Relaxed structures from a DFT study of Ta((CH3)3CNH)N adsorbed on N-terminated ε-TaN(10-11)

They can include metastable forms and reference structures, such as a clean host or a free molecule. Learned potentials proposed many of the starting structures, and made any amorphous part.

A slab (C4H10N50Ta49), relaxed in rev-vdW-DF2 with the first 56 atoms held:
113
Lattice="10.7408 0 0 0 10.4199 0 0 0 27.5" pbc="T T F"
N 3.712 1.023 6
N 9.083 3.628 6
N 3.712 6.233 6
N 9.083 8.838 6
Ta 5.541 0 6.553
Ta 0.17 2.605 6.553
Ta 5.541 5.21 6.553
Ta 0.17 7.815 6.553
Ta 2.224 0 6.961
N 7.594 0.559 6.961
Ta 7.594 2.605 6.961
N 2.224 3.164 6.961
Ta 2.224 5.21 6.961
N 7.594 5.769 6.961
Ta 7.594 7.815 6.961
N 2.224 8.374 6.961
Ta 9.648 0 7.369
Ta 4.277 2.605 7.369
Ta 9.648 5.21 7.369
Ta 4.277 7.815 7.369
N 0.735 1.023 7.922
N 6.106 3.628 7.922
N 0.735 6.233 7.922
N 6.106 8.838 7.922
N 5.292 1.023 8.447
N 10.662 3.628 8.447
N 5.292 6.233 8.447
N 10.662 8.838 8.447
Ta 7.12 0 9
Ta 1.75 2.605 9
Ta 7.12 5.21 9
Ta 1.75 7.815 9
Ta 3.803 0 9.408
N 9.174 0.559 9.408
Ta 9.174 2.605 9.408
N 3.803 3.164 9.408
Ta 3.803 5.21 9.408
N 9.174 5.769 9.408
Ta 9.174 7.815 9.408
N 3.803 8.374 9.408
Ta 0.486 0 9.816
Ta 5.857 2.605 9.816
Ta 0.486 5.21 9.816
Ta 5.857 7.815 9.816
N 2.315 1.023 10.369
N 7.685 3.628 10.369
N 2.315 6.233 10.369
N 7.685 8.838 10.369
N 6.872 1.023 10.894
N 1.501 3.628 10.894
N 6.872 6.233 10.894
N 1.501 8.838 10.894
Ta 8.7 0 11.447
Ta 3.33 2.605 11.447
Ta 8.7 5.21 11.447
Ta 3.33 7.815 11.447
N 0.008 5.762 11.842
N 5.389 8.376 11.841
N 0.012 0.542 11.862
Ta 0.027 2.58 11.85
N 5.384 3.167 11.863
Ta 5.402 5.203 11.868
Ta 0.013 7.806 11.857
Ta 5.386 10.415 11.855
Ta 2.065 0.005 12.267
Ta 7.438 2.608 12.271
Ta 2.06 5.205 12.263
Ta 7.439 7.812 12.277
N 3.9 1.028 12.803
N 9.282 3.612 12.783
N 3.89 6.229 12.791
N 9.263 8.838 12.805
N 8.419 1.007 13.329
N 3.05 3.616 13.344
N 8.434 6.189 13.323
N 3.031 8.829 13.326
Ta 4.975 2.644 13.945
Ta 10.36 5.184 13.903
Ta 4.901 7.864 13.879
Ta 10.35 10.398 13.944
Ta 6.862 0.064 14.275
N 1.629 0.571 14.331
Ta 1.51 2.587 14.273
N 7.024 3.19 14.346
N 1.628 5.764 14.335
Ta 1.504 7.781 14.26
Ta 6.967 5.193 14.389
N 6.968 8.454 14.369
Ta 3.727 0.033 14.605
Ta 9.111 2.62 14.593
Ta 3.703 5.266 14.585
Ta 9.11 7.745 14.68
N 5.379 1.021 15.162
N 0.016 3.576 15.155
N 0.023 8.737 15.171
N 5.325 6.263 15.315
N 8.05 6.497 15.995
Ta 6.516 7.576 16.216
H 4.265 9.952 17.077
H 3.611 8.411 17.723
N 6.306 8.382 18.039
C 4.049 9.38 18.001
H 6.191 0.675 18.103
H 7.124 8.204 18.638
H 3.311 9.949 18.584
C 5.347 9.212 18.798
C 5.972 0.172 19.057
H 6.911 0.072 19.622
H 5.288 0.808 19.64
H 4.581 7.523 19.945
C 5.032 8.509 20.127
H 5.952 8.364 20.715
H 4.335 9.109 20.732

A slab (C4H10N50Ta49), relaxed in rev-vdW-DF2 with the first 56 atoms held:
113
Lattice="10.7408 0 0 0 10.4199 0 0 0 27.5" pbc="T T F"
N 3.712 1.023 6
N 9.083 3.628 6
N 3.712 6.233 6
N 9.083 8.838 6
Ta 5.541 0 6.553
Ta 0.17 2.605 6.553
Ta 5.541 5.21 6.553
Ta 0.17 7.815 6.553
Ta 2.224 0 6.961
N 7.594 0.559 6.961
Ta 7.594 2.605 6.961
N 2.224 3.164 6.961
Ta 2.224 5.21 6.961
N 7.594 5.769 6.961
Ta 7.594 7.815 6.961
N 2.224 8.374 6.961
Ta 9.648 0 7.369
Ta 4.277 2.605 7.369
Ta 9.648 5.21 7.369
Ta 4.277 7.815 7.369
N 0.735 1.023 7.922
N 6.106 3.628 7.922
N 0.735 6.233 7.922
N 6.106 8.838 7.922
N 5.292 1.023 8.447
N 10.662 3.628 8.447
N 5.292 6.233 8.447
N 10.662 8.838 8.447
Ta 7.12 0 9
Ta 1.75 2.605 9
Ta 7.12 5.21 9
Ta 1.75 7.815 9
Ta 3.803 0 9.408
N 9.174 0.559 9.408
Ta 9.174 2.605 9.408
N 3.803 3.164 9.408
Ta 3.803 5.21 9.408
N 9.174 5.769 9.408
Ta 9.174 7.815 9.408
N 3.803 8.374 9.408
Ta 0.486 0 9.816
Ta 5.857 2.605 9.816
Ta 0.486 5.21 9.816
Ta 5.857 7.815 9.816
N 2.315 1.023 10.369
N 7.685 3.628 10.369
N 2.315 6.233 10.369
N 7.685 8.838 10.369
N 6.872 1.023 10.894
N 1.501 3.628 10.894
N 6.872 6.233 10.894
N 1.501 8.838 10.894
Ta 8.7 0 11.447
Ta 3.33 2.605 11.447
Ta 8.7 5.21 11.447
Ta 3.33 7.815 11.447
N 5.389 3.164 11.848
N 0.008 5.762 11.849
N 5.38 8.375 11.842
N 0.021 0.539 11.869
Ta 0.03 2.579 11.851
Ta 5.393 5.204 11.861
Ta 0.011 7.806 11.86
Ta 5.387 10.416 11.862
Ta 2.084 0.013 12.284
Ta 7.452 2.608 12.261
Ta 2.057 5.203 12.265
Ta 7.443 7.794 12.269
N 3.902 1.034 12.811
N 9.292 3.618 12.788
N 3.879 6.223 12.782
N 9.258 8.827 12.823
N 8.424 1.003 13.322
N 3.05 3.613 13.333
N 8.434 6.203 13.348
N 3.021 8.812 13.361
Ta 4.985 2.645 13.918
Ta 10.347 5.203 13.927
Ta 4.887 7.811 13.873
Ta 10.364 10.411 13.948
Ta 1.461 7.777 14.248
Ta 6.88 0.043 14.269
N 1.656 0.595 14.338
Ta 1.506 2.6 14.276
N 7.038 3.197 14.314
Ta 6.905 5.197 14.284
N 1.631 5.763 14.344
N 6.951 8.406 14.278
Ta 9.108 2.623 14.595
Ta 3.73 5.222 14.591
Ta 3.771 0.004 14.676
Ta 9.052 7.78 14.72
N 5.423 1.074 15.125
N 0.007 3.569 15.173
N 0.025 8.769 15.156
N 5.384 6.194 15.32
N 4.736 8.91 15.736
Ta 6.31 7.801 16.147
N 8.311 8.256 16.816
H 8.632 9.229 16.898
H 9.789 5.937 17.169
H 7.218 5.931 17.41
H 10.725 7.311 17.803
C 9.857 6.662 17.995
C 8.585 7.507 18.087
C 7.361 6.598 18.295
H 6.441 7.201 18.507
H 10.027 6.11 18.933
H 9.552 9.182 19.069
H 7.458 5.923 19.157
C 8.693 8.513 19.235
H 7.784 9.131 19.308
H 8.842 7.997 20.195

A slab (C4H10N50Ta49), relaxed in rev-vdW-DF2 with the first 56 atoms held:
113
Lattice="10.7408 0 0 0 10.4199 0 0 0 27.5" pbc="T T F"
N 3.712 1.023 6
N 9.083 3.628 6
N 3.712 6.233 6
N 9.083 8.838 6
Ta 5.541 0 6.553
Ta 0.17 2.605 6.553
Ta 5.541 5.21 6.553
Ta 0.17 7.815 6.553
Ta 2.224 0 6.961
N 7.594 0.559 6.961
Ta 7.594 2.605 6.961
N 2.224 3.164 6.961
Ta 2.224 5.21 6.961
N 7.594 5.769 6.961
Ta 7.594 7.815 6.961
N 2.224 8.374 6.961
Ta 9.648 0 7.369
Ta 4.277 2.605 7.369
Ta 9.648 5.21 7.369
Ta 4.277 7.815 7.369
N 0.735 1.023 7.922
N 6.106 3.628 7.922
N 0.735 6.233 7.922
N 6.106 8.838 7.922
N 5.292 1.023 8.447
N 10.662 3.628 8.447
N 5.292 6.233 8.447
N 10.662 8.838 8.447
Ta 7.12 0 9
Ta 1.75 2.605 9
Ta 7.12 5.21 9
Ta 1.75 7.815 9
Ta 3.803 0 9.408
N 9.174 0.559 9.408
Ta 9.174 2.605 9.408
N 3.803 3.164 9.408
Ta 3.803 5.21 9.408
N 9.174 5.769 9.408
Ta 9.174 7.815 9.408
N 3.803 8.374 9.408
Ta 0.486 0 9.816
Ta 5.857 2.605 9.816
Ta 0.486 5.21 9.816
Ta 5.857 7.815 9.816
N 2.315 1.023 10.369
N 7.685 3.628 10.369
N 2.315 6.233 10.369
N 7.685 8.838 10.369
N 6.872 1.023 10.894
N 1.501 3.628 10.894
N 6.872 6.233 10.894
N 1.501 8.838 10.894
Ta 8.7 0 11.447
Ta 3.33 2.605 11.447
Ta 8.7 5.21 11.447
Ta 3.33 7.815 11.447
N 5.378 3.158 11.842
N 0.018 5.771 11.841
N 0.014 0.562 11.863
Ta 0.032 2.598 11.867
Ta 5.383 5.202 11.858
Ta 0.014 7.811 11.853
N 5.383 8.357 11.862
Ta 5.398 10.395 11.851
Ta 2.069 0.003 12.271
Ta 7.43 2.6 12.263
Ta 2.068 5.206 12.275
Ta 7.436 7.82 12.268
N 3.912 1.008 12.783
N 9.26 3.623 12.79
N 3.893 6.234 12.805
N 9.271 8.842 12.805
N 8.422 1.011 13.344
N 3.065 3.585 13.323
N 8.399 6.222 13.327
N 3.05 8.822 13.33
Ta 10.349 0.038 13.943
Ta 4.99 2.579 13.903
Ta 10.27 5.258 13.876
Ta 4.98 7.792 13.944
N 1.656 0.59 14.345
N 6.998 3.159 14.337
Ta 6.871 5.177 14.263
N 1.591 5.844 14.348
Ta 1.495 7.87 14.275
N 7 8.386 14.331
Ta 6.881 10.401 14.273
Ta 1.596 2.593 14.389
Ta 3.741 0.016 14.593
Ta 9.072 2.66 14.586
Ta 9.101 7.845 14.61
Ta 3.729 5.143 14.683
N 5.386 0.97 15.155
N 5.389 6.132 15.171
N 0.012 8.834 15.154
N 10.697 3.66 15.302
N 2.665 3.902 16.001
Ta 1.124 4.974 16.223
H 9.187 6.67 17.123
H 10.343 7.965 17.594
C 9.654 7.201 17.98
N 0.71 5.499 18.11
H 8.853 7.695 18.548
H 8.922 4.617 18.577
H 1.371 5.079 18.776
C 10.392 6.195 18.874
C 9.397 5.154 19.412
H 1.027 7.691 19.657
H 9.911 4.416 20.046
H 8.607 5.634 20.01
C 0.303 6.956 20.037
H 10.286 7.486 20.633
H 0.833 6.26 20.707

A slab (C4H10N50Ta49), relaxed in rev-vdW-DF2 with the first 56 atoms held:
113
Lattice="10.7408 0 0 0 10.4199 0 0 0 27.5" pbc="T T F"
N 3.712 1.023 6
N 9.083 3.628 6
N 3.712 6.233 6
N 9.083 8.838 6
Ta 5.541 0 6.553
Ta 0.17 2.605 6.553
Ta 5.541 5.21 6.553
Ta 0.17 7.815 6.553
Ta 2.224 0 6.961
N 7.594 0.559 6.961
Ta 7.594 2.605 6.961
N 2.224 3.164 6.961
Ta 2.224 5.21 6.961
N 7.594 5.769 6.961
Ta 7.594 7.815 6.961
N 2.224 8.374 6.961
Ta 9.648 0 7.369
Ta 4.277 2.605 7.369
Ta 9.648 5.21 7.369
Ta 4.277 7.815 7.369
N 0.735 1.023 7.922
N 6.106 3.628 7.922
N 0.735 6.233 7.922
N 6.106 8.838 7.922
N 5.292 1.023 8.447
N 10.662 3.628 8.447
N 5.292 6.233 8.447
N 10.662 8.838 8.447
Ta 7.12 0 9
Ta 1.75 2.605 9
Ta 7.12 5.21 9
Ta 1.75 7.815 9
Ta 3.803 0 9.408
N 9.174 0.559 9.408
Ta 9.174 2.605 9.408
N 3.803 3.164 9.408
Ta 3.803 5.21 9.408
N 9.174 5.769 9.408
Ta 9.174 7.815 9.408
N 3.803 8.374 9.408
Ta 0.486 0 9.816
Ta 5.857 2.605 9.816
Ta 0.486 5.21 9.816
Ta 5.857 7.815 9.816
N 2.315 1.023 10.369
N 7.685 3.628 10.369
N 2.315 6.233 10.369
N 7.685 8.838 10.369
N 6.872 1.023 10.894
N 1.501 3.628 10.894
N 6.872 6.233 10.894
N 1.501 8.838 10.894
Ta 8.7 0 11.447
Ta 3.33 2.605 11.447
Ta 8.7 5.21 11.447
Ta 3.33 7.815 11.447
N 0.009 5.762 11.842
N 5.39 8.375 11.846
N 0.01 0.542 11.861
Ta 0.027 2.58 11.85
N 5.383 3.167 11.862
Ta 5.401 5.204 11.868
Ta 0.014 7.806 11.856
Ta 5.388 10.415 11.857
Ta 2.062 0.004 12.264
Ta 7.437 2.607 12.271
Ta 2.06 5.206 12.264
Ta 7.44 7.812 12.279
N 3.9 1.028 12.801
N 9.28 3.611 12.784
N 3.892 6.231 12.793
N 9.263 8.837 12.804
N 8.413 1.005 13.328
N 3.049 3.618 13.344
N 8.436 6.187 13.319
N 3.031 8.833 13.322
Ta 4.971 2.643 13.944
Ta 10.362 5.183 13.902
Ta 4.894 7.868 13.886
Ta 10.345 10.4 13.943
Ta 6.859 0.073 14.29
N 1.624 0.572 14.328
Ta 1.51 2.588 14.272
N 7.022 3.182 14.346
N 1.632 5.766 14.335
Ta 1.511 7.784 14.265
Ta 6.967 5.186 14.383
N 6.974 8.456 14.384
Ta 3.715 0.04 14.601
Ta 9.11 2.615 14.592
Ta 3.707 5.266 14.584
Ta 9.128 7.74 14.671
N 5.363 1.022 15.171
N 0.014 3.576 15.155
N 0.029 8.741 15.173
N 5.338 6.257 15.314
N 8.073 6.475 15.977
Ta 6.553 7.572 16.201
H 9.126 9.057 17.721
H 7.719 0.714 17.808
N 6.403 8.784 17.783
H 5.484 9.243 17.846
H 8.678 7.613 18.675
C 8.686 8.714 18.672
C 7.32 0.395 18.783
H 6.311 0.823 18.894
C 7.278 9.281 18.863
H 9.344 9.054 19.485
H 7.958 0.809 19.579
C 6.707 8.835 20.217
H 6.675 7.738 20.278
H 5.684 9.218 20.354
H 7.325 9.213 21.045

A slab (C4H10N50Ta49), relaxed in rev-vdW-DF2 with the first 56 atoms held:
113
Lattice="10.7408 0 0 0 10.4199 0 0 0 27.5" pbc="T T F"
N 3.712 1.023 6
N 9.083 3.628 6
N 3.712 6.233 6
N 9.083 8.838 6
Ta 5.541 0 6.553
Ta 0.17 2.605 6.553
Ta 5.541 5.21 6.553
Ta 0.17 7.815 6.553
Ta 2.224 0 6.961
N 7.594 0.559 6.961
Ta 7.594 2.605 6.961
N 2.224 3.164 6.961
Ta 2.224 5.21 6.961
N 7.594 5.769 6.961
Ta 7.594 7.815 6.961
N 2.224 8.374 6.961
Ta 9.648 0 7.369
Ta 4.277 2.605 7.369
Ta 9.648 5.21 7.369
Ta 4.277 7.815 7.369
N 0.735 1.023 7.922
N 6.106 3.628 7.922
N 0.735 6.233 7.922
N 6.106 8.838 7.922
N 5.292 1.023 8.447
N 10.662 3.628 8.447
N 5.292 6.233 8.447
N 10.662 8.838 8.447
Ta 7.12 0 9
Ta 1.75 2.605 9
Ta 7.12 5.21 9
Ta 1.75 7.815 9
Ta 3.803 0 9.408
N 9.174 0.559 9.408
Ta 9.174 2.605 9.408
N 3.803 3.164 9.408
Ta 3.803 5.21 9.408
N 9.174 5.769 9.408
Ta 9.174 7.815 9.408
N 3.803 8.374 9.408
Ta 0.486 0 9.816
Ta 5.857 2.605 9.816
Ta 0.486 5.21 9.816
Ta 5.857 7.815 9.816
N 2.315 1.023 10.369
N 7.685 3.628 10.369
N 2.315 6.233 10.369
N 7.685 8.838 10.369
N 6.872 1.023 10.894
N 1.501 3.628 10.894
N 6.872 6.233 10.894
N 1.501 8.838 10.894
Ta 8.7 0 11.447
Ta 3.33 2.605 11.447
Ta 8.7 5.21 11.447
Ta 3.33 7.815 11.447
N 0.009 5.762 11.842
N 5.39 8.375 11.846
N 0.01 0.542 11.861
Ta 0.027 2.58 11.85
N 5.383 3.167 11.862
Ta 5.401 5.204 11.868
Ta 0.014 7.806 11.856
Ta 5.388 10.415 11.857
Ta 2.062 0.004 12.264
Ta 7.437 2.607 12.271
Ta 2.06 5.206 12.264
Ta 7.44 7.812 12.279
N 3.9 1.028 12.801
N 9.28 3.611 12.783
N 3.892 6.231 12.794
N 9.263 8.837 12.804
N 8.413 1.005 13.328
N 3.049 3.617 13.344
N 8.436 6.187 13.319
N 3.031 8.833 13.322
Ta 4.971 2.643 13.944
Ta 10.362 5.183 13.902
Ta 4.895 7.868 13.886
Ta 10.345 10.4 13.943
Ta 6.859 0.073 14.29
N 1.624 0.572 14.328
Ta 1.51 2.588 14.272
N 7.022 3.182 14.346
N 1.632 5.766 14.335
Ta 1.511 7.784 14.265
Ta 6.967 5.186 14.383
N 6.974 8.456 14.384
Ta 3.716 0.04 14.601
Ta 9.11 2.614 14.592
Ta 3.707 5.266 14.584
Ta 9.128 7.74 14.671
N 5.363 1.022 15.172
N 0.014 3.576 15.155
N 0.029 8.741 15.173
N 5.338 6.257 15.314
N 8.073 6.474 15.977
Ta 6.553 7.572 16.201
H 9.127 9.066 17.716
H 7.711 0.717 17.828
N 6.406 8.78 17.785
H 5.488 9.242 17.851
H 8.689 7.611 18.659
C 8.693 8.712 18.665
C 7.318 0.387 18.802
H 6.308 0.809 18.922
C 7.283 9.272 18.867
H 9.353 9.048 19.478
H 7.958 0.795 19.599
C 6.719 8.811 20.219
H 6.691 7.712 20.269
H 5.695 9.189 20.364
H 7.34 9.182 21.048
